Relaxed structures from a DFT study of gaseous TaF5(NHMe2); name: (dimethylamine)pentafluorotantalum

They can include metastable forms and fragments. An ion may have rearranged or come apart. Learned potentials proposed many of the starting structures.

The cation of TaF5(NHMe2) (2 C, 5 F, 7 H, 1 N and 1 Ta atoms, charge +1, doublet), relaxed in ωB97X-D3(BJ):
16
pbc="F F F"
Ta -1.454 -2.838 0.794
F -1.369 -3.239 -1.001
F -0.585 -1.141 0.349
F -2.864 -1.844 1.434
F -0.012 -3.177 1.886
F -2.268 -4.44 1.209
C 0.609 1.568 -1.713
N 0.619 1.2 -0.328
C 1.22 2.001 0.696
H 1.567 2.04 -1.984
H 0.394 0.692 -2.337
H -0.188 2.324 -1.863
H 0.163 0.313 -0.05
H 2.177 1.522 0.988
H 1.418 3.017 0.333
H 0.573 2.003 1.588

The anion of TaF5(NHMe2) (2 C, 5 F, 7 H, 1 N and 1 Ta atoms, charge -1, doublet), relaxed in ωB97X-D3(BJ):
16
pbc="F F F"
Ta -0.811 -0.768 1.352
F -2.091 0.698 1.331
F 0.358 0.307 2.592
F -1.513 -1.834 2.846
F 0.714 -1.842 0.829
F -1.97 -1.768 0.044
C -0.101 -0.147 -1.711
N 0.008 0.53 -0.415
C 1.355 1.053 -0.161
H 0.541 -1.04 -1.688
H -1.135 -0.487 -1.853
H 0.213 0.508 -2.547
H -0.667 1.288 -0.368
H 2.048 0.202 -0.095
H 1.69 1.736 -0.966
H 1.362 1.565 0.81

The neutral form of TaF4(NHMe2) (2 C, 4 F, 7 H, 1 N and 1 Ta atoms, doublet), relaxed in ωB97X-D3(BJ):
15
pbc="F F F"
Ta 1.322 -1.206 0.638
F 3.124 -1.789 0.718
F 0.97 -2.253 -0.906
F -0.172 -1.796 1.697
F 1.724 0.436 1.487
C -0.165 0.648 -1.471
N -0.494 -0.023 -0.201
C -1.123 0.9 0.765
H 0.237 -0.089 -2.179
H -1.052 1.134 -1.912
H 0.599 1.415 -1.279
H -1.154 -0.774 -0.392
H -2.035 1.353 0.342
H -0.406 1.693 1.015
H -1.374 0.348 1.679

The cation of TaF4(NHMe2) (2 C, 4 F, 7 H, 1 N and 1 Ta atoms, charge +1, singlet), relaxed in ωB97X-D3(BJ):
15
pbc="F F F"
Ta 0.31 -1.774 0.355
F -0.861 -2.204 -0.983
F -0.331 -1.006 1.889
F 0.506 -3.47 1.033
F 2.061 -1.517 -0.11
C 0.944 1.306 0.228
N 0.06 0.316 -0.459
C -1.365 0.764 -0.436
H 0.812 2.302 -0.218
H 0.67 1.354 1.291
H 1.994 1.001 0.127
H 0.347 0.293 -1.439
H -1.709 0.81 0.607
H -1.987 0.06 -1.004
H -1.453 1.764 -0.883

The anion of TaF4(NHMe2) (2 C, 4 F, 7 H, 1 N and 1 Ta atoms, charge -1, singlet), relaxed in ωB97X-D3(BJ):
15
pbc="F F F"
Ta 0.556 -2.841 0.225
F 2.237 -3.751 0.238
F -1.121 -1.889 0.216
F -0.366 -4.467 0.633
F 1.443 -1.188 -0.188
C 0.012 1.618 1.047
N -0.956 1.211 0.039
C -0.453 1.42 -1.311
H 1.002 1.135 0.924
H 0.153 2.714 1.008
H -0.368 1.365 2.05
H -1.146 0.219 0.156
H -0.336 2.502 -1.502
H -1.178 1.027 -2.041
H 0.522 0.926 -1.495
